Relaxed structures from a DFT study of CCHCHCHCCCH2CO adsorbed on Rh(211)

They can include metastable forms and reference structures, such as a clean host or a free molecule. Learned potentials proposed many of the starting structures, and made any amorphous part.

A slab (C8H5ORh72), relaxed in rev-vdW-DF2 with the first 36 atoms held:
86
Lattice="10.4379 0 0 -2.0876 10.227 0 0 0 25" pbc="T T F"
Rh 9.394 0.852 6
Rh 7.307 2.557 6
Rh 5.219 4.261 6
Rh 3.131 5.966 6
Rh 1.044 7.67 6
Rh -1.044 9.375 6
Rh 3.479 0 6.778
Rh 1.392 1.704 6.778
Rh -0.696 3.409 6.778
Rh 7.654 5.114 6.778
Rh 5.567 6.818 6.778
Rh 3.479 8.523 6.778
Rh 5.915 0.852 7.556
Rh 3.827 2.557 7.556
Rh 1.74 4.261 7.556
Rh -0.348 5.966 7.556
Rh 8.002 7.67 7.556
Rh 5.915 9.375 7.556
Rh 0 0 8.334
Rh 8.35 1.704 8.334
Rh 6.263 3.409 8.334
Rh 4.175 5.114 8.334
Rh 2.088 6.818 8.334
Rh 0 8.523 8.334
Rh 2.436 0.852 9.112
Rh 0.348 2.557 9.112
Rh 8.698 4.261 9.112
Rh 6.611 5.966 9.112
Rh 4.523 7.67 9.112
Rh 2.436 9.375 9.112
Rh 6.959 0 9.89
Rh 4.871 1.704 9.89
Rh 2.783 3.409 9.89
Rh 0.696 5.114 9.89
Rh -1.392 6.818 9.89
Rh 6.959 8.523 9.89
Rh 7.288 2.553 10.631
Rh 5.208 4.26 10.643
Rh 1.047 7.662 10.64
Rh 9.398 0.835 10.65
Rh 3.125 5.957 10.657
Rh -1.044 9.356 10.652
Rh 1.372 1.686 11.41
Rh 9.738 3.39 11.424
Rh 7.649 5.088 11.425
Rh 5.554 6.799 11.412
Rh 3.467 8.505 11.402
Rh 1.391 10.192 11.38
Rh 5.878 0.876 12.228
Rh 3.815 2.572 12.177
Rh 1.7 4.234 12.182
Rh -0.328 5.959 12.172
Rh 8.003 7.674 12.196
Rh 5.903 9.379 12.193
Rh 8.296 1.692 12.945
Rh 6.223 3.44 12.983
Rh 4.169 5.121 13.029
Rh 0.026 8.499 13.019
Rh 2.095 6.813 13.053
Rh -2.061 10.168 13.085
Rh 2.483 0.835 13.672
Rh 6.605 5.962 13.728
Rh 4.527 7.67 13.713
Rh 2.457 9.355 13.702
Rh 8.662 4.27 13.821
Rh 0.277 2.437 14.093
Rh 0.701 5.121 14.437
Rh 9.029 6.765 14.423
Rh 6.971 0.035 14.521
Rh 4.889 1.681 14.514
Rh 2.805 3.461 14.493
Rh 6.936 8.504 14.481
C 8.788 2.513 14.704
C 0.196 0.494 15.059
C 1.434 1.059 15.321
C 8.004 1.745 15.649
C 7.556 10.035 15.879
C 3.398 2.293 16.02
C 8.372 0.46 16.17
H 7.197 2.285 16.158
C 2.232 1.434 16.538
O 4.499 2.385 16.617
H 7.972 9.436 16.705
H 2.633 0.536 17.047
H 7.843 0.116 17.064
H 1.648 2.018 17.273

A slab (C8H5ORh72), relaxed in rev-vdW-DF2 with the first 36 atoms held:
86
Lattice="10.4379 0 0 -2.0876 10.227 0 0 0 25" pbc="T T F"
Rh 9.394 0.852 6
Rh 7.307 2.557 6
Rh 5.219 4.261 6
Rh 3.131 5.966 6
Rh 1.044 7.67 6
Rh -1.044 9.375 6
Rh 3.479 0 6.778
Rh 1.392 1.704 6.778
Rh -0.696 3.409 6.778
Rh 7.654 5.114 6.778
Rh 5.567 6.818 6.778
Rh 3.479 8.523 6.778
Rh 5.915 0.852 7.556
Rh 3.827 2.557 7.556
Rh 1.74 4.261 7.556
Rh -0.348 5.966 7.556
Rh 8.002 7.67 7.556
Rh 5.915 9.375 7.556
Rh 0 0 8.334
Rh 8.35 1.704 8.334
Rh 6.263 3.409 8.334
Rh 4.175 5.114 8.334
Rh 2.088 6.818 8.334
Rh 0 8.523 8.334
Rh 2.436 0.852 9.112
Rh 0.348 2.557 9.112
Rh 8.698 4.261 9.112
Rh 6.611 5.966 9.112
Rh 4.523 7.67 9.112
Rh 2.436 9.375 9.112
Rh 6.959 0 9.89
Rh 4.871 1.704 9.89
Rh 2.783 3.409 9.89
Rh 0.696 5.114 9.89
Rh -1.392 6.818 9.89
Rh 6.959 8.523 9.89
Rh 7.315 2.531 10.623
Rh 1.036 7.662 10.645
Rh -1.041 9.377 10.63
Rh 9.386 0.835 10.651
Rh 5.202 4.253 10.653
Rh 3.124 5.947 10.664
Rh 1.378 1.686 11.407
Rh 9.729 3.394 11.393
Rh 7.639 5.103 11.394
Rh 5.54 6.784 11.437
Rh 3.459 8.498 11.424
Rh 1.372 10.207 11.391
Rh 5.901 0.866 12.197
Rh 3.808 2.538 12.19
Rh 1.753 4.255 12.192
Rh -0.35 5.97 12.167
Rh 8.001 7.688 12.161
Rh 5.907 9.381 12.184
Rh 8.338 1.708 13.027
Rh 6.264 3.382 12.959
Rh 0.005 8.513 13.008
Rh 8.342 10.214 13.014
Rh 2.09 6.82 13.08
Rh 4.188 5.108 13.371
Rh 2.416 0.789 13.683
Rh 0.28 2.521 13.692
Rh 8.723 4.244 13.703
Rh 6.658 5.985 13.822
Rh 4.518 7.761 13.818
Rh 2.426 9.403 13.776
Rh 0.637 5.121 14.436
Rh 9.034 6.795 14.409
Rh 6.984 8.491 14.424
Rh 6.991 0.055 14.47
Rh 4.84 1.753 14.508
Rh 2.581 3.232 14.528
C 5.714 4.427 14.542
C 3.125 5.181 15.141
C 2.244 6.299 15.059
C 3.301 8.492 15.418
C 5.609 3.509 15.647
C 2.378 7.439 16.049
H 6.545 3.182 16.115
C 3.299 4.281 16.248
H 1.404 7.918 16.248
O 3.972 9.305 16.152
C 4.394 3.37 16.383
H 2.811 7.1 17.01
H 2.587 4.34 17.079
H 4.396 2.722 17.262

A slab (C8H5ORh72), relaxed in rev-vdW-DF2 with the first 36 atoms held:
86
Lattice="10.4379 0 0 -2.0876 10.227 0 0 0 25" pbc="T T F"
Rh 9.394 0.852 6
Rh 7.307 2.557 6
Rh 5.219 4.261 6
Rh 3.131 5.966 6
Rh 1.044 7.67 6
Rh -1.044 9.375 6
Rh 3.479 0 6.778
Rh 1.392 1.704 6.778
Rh -0.696 3.409 6.778
Rh 7.654 5.114 6.778
Rh 5.567 6.818 6.778
Rh 3.479 8.523 6.778
Rh 5.915 0.852 7.556
Rh 3.827 2.557 7.556
Rh 1.74 4.261 7.556
Rh -0.348 5.966 7.556
Rh 8.002 7.67 7.556
Rh 5.915 9.375 7.556
Rh 0 0 8.334
Rh 8.35 1.704 8.334
Rh 6.263 3.409 8.334
Rh 4.175 5.114 8.334
Rh 2.088 6.818 8.334
Rh 0 8.523 8.334
Rh 2.436 0.852 9.112
Rh 0.348 2.557 9.112
Rh 8.698 4.261 9.112
Rh 6.611 5.966 9.112
Rh 4.523 7.67 9.112
Rh 2.436 9.375 9.112
Rh 6.959 0 9.89
Rh 4.871 1.704 9.89
Rh 2.783 3.409 9.89
Rh 0.696 5.114 9.89
Rh -1.392 6.818 9.89
Rh 6.959 8.523 9.89
Rh 7.291 2.558 10.625
Rh 5.206 4.26 10.645
Rh 1.046 7.663 10.641
Rh 9.402 0.836 10.65
Rh 3.123 5.954 10.664
Rh -1.043 9.357 10.652
Rh 1.375 1.687 11.419
Rh 9.739 3.395 11.42
Rh 7.646 5.089 11.421
Rh 5.552 6.797 11.411
Rh 3.464 8.502 11.404
Rh 1.38 10.196 11.396
Rh 5.904 0.863 12.18
Rh 3.817 2.563 12.172
Rh 1.705 4.233 12.198
Rh -0.327 5.957 12.176
Rh 8.003 7.674 12.196
Rh 5.907 9.371 12.187
Rh 8.294 1.69 12.936
Rh 6.218 3.436 12.991
Rh 4.165 5.116 13.042
Rh 0.026 8.5 13.018
Rh 2.095 6.815 13.052
Rh -2.051 10.167 13.082
Rh 2.512 0.86 13.738
Rh 6.596 5.961 13.724
Rh 4.523 7.676 13.715
Rh 2.457 9.372 13.707
Rh 8.649 4.276 13.813
Rh 0.268 2.449 14.043
Rh 4.888 1.685 14.426
Rh 0.684 5.136 14.441
Rh 9.02 6.769 14.422
Rh 6.968 0.046 14.518
Rh 2.806 3.433 14.519
Rh 6.929 8.505 14.476
C 8.783 2.521 14.69
C 0.192 0.496 15.034
C 1.39 1.126 15.347
C 8.003 1.755 15.64
C 7.55 10.041 15.86
C 8.369 0.469 16.159
H 7.205 2.302 16.157
C 2.821 2.851 16.41
C 1.922 1.628 16.656
H 7.971 9.448 16.688
H 7.85 0.125 17.059
H 2.525 0.854 17.168
H 1.114 1.937 17.348
O 3.426 3.432 17.279

A slab (C8H5ORh72), relaxed in rev-vdW-DF2 with the first 36 atoms held:
86
Lattice="10.4379 0 0 -2.0876 10.227 0 0 0 25" pbc="T T F"
Rh 9.394 0.852 6
Rh 7.307 2.557 6
Rh 5.219 4.261 6
Rh 3.131 5.966 6
Rh 1.044 7.67 6
Rh -1.044 9.375 6
Rh 3.479 0 6.778
Rh 1.392 1.704 6.778
Rh -0.696 3.409 6.778
Rh 7.654 5.114 6.778
Rh 5.567 6.818 6.778
Rh 3.479 8.523 6.778
Rh 5.915 0.852 7.556
Rh 3.827 2.557 7.556
Rh 1.74 4.261 7.556
Rh -0.348 5.966 7.556
Rh 8.002 7.67 7.556
Rh 5.915 9.375 7.556
Rh 0 0 8.334
Rh 8.35 1.704 8.334
Rh 6.263 3.409 8.334
Rh 4.175 5.114 8.334
Rh 2.088 6.818 8.334
Rh 0 8.523 8.334
Rh 2.436 0.852 9.112
Rh 0.348 2.557 9.112
Rh 8.698 4.261 9.112
Rh 6.611 5.966 9.112
Rh 4.523 7.67 9.112
Rh 2.436 9.375 9.112
Rh 6.959 0 9.89
Rh 4.871 1.704 9.89
Rh 2.783 3.409 9.89
Rh 0.696 5.114 9.89
Rh -1.392 6.818 9.89
Rh 6.959 8.523 9.89
Rh 7.309 2.551 10.635
Rh 5.217 4.241 10.648
Rh 3.141 5.938 10.618
Rh 1.033 7.656 10.64
Rh -1.055 9.369 10.647
Rh 9.392 0.848 10.653
Rh 1.378 1.688 11.406
Rh 9.72 3.397 11.405
Rh 7.639 5.085 11.39
Rh 5.556 6.8 11.401
Rh 3.463 8.502 11.418
Rh 1.376 10.201 11.433
Rh 5.924 0.854 12.174
Rh 3.82 2.572 12.198
Rh 1.721 4.273 12.174
Rh -0.406 5.98 12.231
Rh 8.002 7.675 12.184
Rh 5.89 9.364 12.172
Rh 0.021 0.001 13.018
Rh 8.355 1.694 13.04
Rh 6.266 3.392 13.018
Rh 4.158 5.107 13.035
Rh 2.079 6.811 12.975
Rh -0.006 8.527 13.138
Rh 2.422 0.903 13.735
Rh 0.35 2.553 13.705
Rh 8.661 4.228 13.703
Rh 6.605 5.926 13.735
Rh 2.434 9.368 13.845
Rh 4.543 7.652 13.863
Rh 4.842 1.667 14.419
Rh 4.847 10.214 14.422
Rh 2.757 3.452 14.489
Rh 0.626 5.045 14.488
Rh 9.002 6.752 14.519
C 1.344 7.823 14.503
Rh 6.982 8.592 14.485
C 4.052 5.824 14.955
C 5.334 6.283 15.252
C 1.03 7.007 15.649
C 3.028 5.249 15.817
C 1.726 5.829 16.133
C 7.262 7.462 16.077
H 0.287 7.406 16.354
C 6.005 6.702 16.53
O 8.366 7.29 16.633
H 3.449 4.697 16.676
H 1.31 5.45 17.074
H 6.301 5.832 17.147
H 5.368 7.37 17.139

A slab (C8H5ORh72), relaxed in rev-vdW-DF2 with the first 36 atoms held:
86
Lattice="10.4379 0 0 -2.0876 10.227 0 0 0 25" pbc="T T F"
Rh 9.394 0.852 6
Rh 7.307 2.557 6
Rh 5.219 4.261 6
Rh 3.131 5.966 6
Rh 1.044 7.67 6
Rh -1.044 9.375 6
Rh 3.479 0 6.778
Rh 1.392 1.704 6.778
Rh -0.696 3.409 6.778
Rh 7.654 5.114 6.778
Rh 5.567 6.818 6.778
Rh 3.479 8.523 6.778
Rh 5.915 0.852 7.556
Rh 3.827 2.557 7.556
Rh 1.74 4.261 7.556
Rh -0.348 5.966 7.556
Rh 8.002 7.67 7.556
Rh 5.915 9.375 7.556
Rh 0 0 8.334
Rh 8.35 1.704 8.334
Rh 6.263 3.409 8.334
Rh 4.175 5.114 8.334
Rh 2.088 6.818 8.334
Rh 0 8.523 8.334
Rh 2.436 0.852 9.112
Rh 0.348 2.557 9.112
Rh 8.698 4.261 9.112
Rh 6.611 5.966 9.112
Rh 4.523 7.67 9.112
Rh 2.436 9.375 9.112
Rh 6.959 0 9.89
Rh 4.871 1.704 9.89
Rh 2.783 3.409 9.89
Rh 0.696 5.114 9.89
Rh -1.392 6.818 9.89
Rh 6.959 8.523 9.89
Rh 9.381 0.849 10.646
Rh 7.298 2.54 10.647
Rh 5.205 4.246 10.648
Rh 3.122 5.959 10.64
Rh 1.039 7.665 10.64
Rh -1.053 9.362 10.639
Rh 1.363 1.689 11.425
Rh 9.722 3.38 11.43
Rh 7.644 5.083 11.41
Rh 5.553 6.793 11.396
Rh 3.46 8.497 11.4
Rh 1.37 10.208 11.409
Rh 5.922 0.83 12.176
Rh 3.802 2.566 12.184
Rh 1.722 4.247 12.188
Rh -0.352 5.952 12.184
Rh 8.001 7.668 12.168
Rh 5.903 9.368 12.156
Rh 10.424 0.013 13.003
Rh 6.219 3.457 13.035
Rh 4.168 5.141 13.007
Rh 2.083 6.811 13.02
Rh -0.008 8.524 13.014
Rh 8.325 1.721 13.18
Rh 2.443 0.823 13.707
Rh 6.603 5.995 13.686
Rh 4.513 7.659 13.704
Rh 2.425 9.314 13.701
Rh 8.736 4.316 13.84
Rh 0.403 2.556 13.929
Rh 4.856 1.564 14.396
Rh 0.727 5.163 14.425
Rh 9.012 6.833 14.42
Rh 6.953 8.521 14.431
Rh 2.882 3.389 14.494
Rh 4.875 10.143 14.481
C 9.137 0.362 14.615
C 7.592 2.711 14.879
C 6.193 2.922 15.039
C 10.037 1.114 15.479
C 8.638 3.217 15.722
C 9.883 2.477 15.893
H 0.388 0.538 15.979
H 5.843 4.823 16.045
C 4.033 3.675 16.076
C 5.563 3.748 16.134
H 8.37 3.898 16.541
H 0.117 2.831 16.68
H 5.876 3.404 17.138
O 3.32 3.815 17.051

A slab (C8H5ORh72), relaxed in rev-vdW-DF2 with the first 36 atoms held:
86
Lattice="10.4379 0 0 -2.0876 10.227 0 0 0 25" pbc="T T F"
Rh 9.394 0.852 6
Rh 7.307 2.557 6
Rh 5.219 4.261 6
Rh 3.131 5.966 6
Rh 1.044 7.67 6
Rh -1.044 9.375 6
Rh 3.479 0 6.778
Rh 1.392 1.704 6.778
Rh -0.696 3.409 6.778
Rh 7.654 5.114 6.778
Rh 5.567 6.818 6.778
Rh 3.479 8.523 6.778
Rh 5.915 0.852 7.556
Rh 3.827 2.557 7.556
Rh 1.74 4.261 7.556
Rh -0.348 5.966 7.556
Rh 8.002 7.67 7.556
Rh 5.915 9.375 7.556
Rh 0 0 8.334
Rh 8.35 1.704 8.334
Rh 6.263 3.409 8.334
Rh 4.175 5.114 8.334
Rh 2.088 6.818 8.334
Rh 0 8.523 8.334
Rh 2.436 0.852 9.112
Rh 0.348 2.557 9.112
Rh 8.698 4.261 9.112
Rh 6.611 5.966 9.112
Rh 4.523 7.67 9.112
Rh 2.436 9.375 9.112
Rh 6.959 0 9.89
Rh 4.871 1.704 9.89
Rh 2.783 3.409 9.89
Rh 0.696 5.114 9.89
Rh -1.392 6.818 9.89
Rh 6.959 8.523 9.89
Rh 9.368 0.857 10.623
Rh 5.219 4.267 10.632
Rh 3.126 5.957 10.646
Rh 7.288 2.545 10.652
Rh 1.024 7.657 10.663
Rh -1.049 9.357 10.651
Rh 1.38 1.69 11.396
Rh 9.725 3.39 11.4
Rh 7.635 5.098 11.408
Rh 5.546 6.801 11.412
Rh 3.461 8.495 11.407
Rh 1.366 10.196 11.428
Rh 5.927 0.845 12.19
Rh 3.842 2.559 12.16
Rh 1.743 4.259 12.165
Rh -0.361 5.977 12.193
Rh 7.991 7.646 12.19
Rh 5.936 9.363 12.195
Rh 8.351 1.688 13.031
Rh 6.25 3.399 13.015
Rh 4.168 5.111 13.01
Rh 8.322 10.225 12.963
Rh 2.105 6.824 13.076
Rh -0.008 8.523 13.376
Rh 0.32 2.582 13.705
Rh 8.668 4.198 13.696
Rh 6.57 5.926 13.694
Rh 2.482 9.42 13.716
Rh 2.422 0.902 13.826
Rh 4.533 7.671 13.807
Rh 4.83 1.711 14.417
Rh 2.757 3.387 14.407
Rh 0.711 5.063 14.429
Rh 6.966 0 14.482
Rh 7.006 8.509 14.491
C -0.99 9.871 14.548
Rh 8.926 6.598 14.553
C 1.616 6.845 15.057
C 0.351 7.502 15.146
C 3.745 8.025 15.567
C -1.854 9.554 15.656
H 10.157 0.164 16.145
C 2.708 7.027 16.103
O 4.111 9.023 16.233
H 3.238 6.072 16.265
C -0.56 7.48 16.258
C -1.696 8.335 16.39
H -0.347 6.793 17.085
H 2.302 7.391 17.065
H 8.11 8.184 17.268
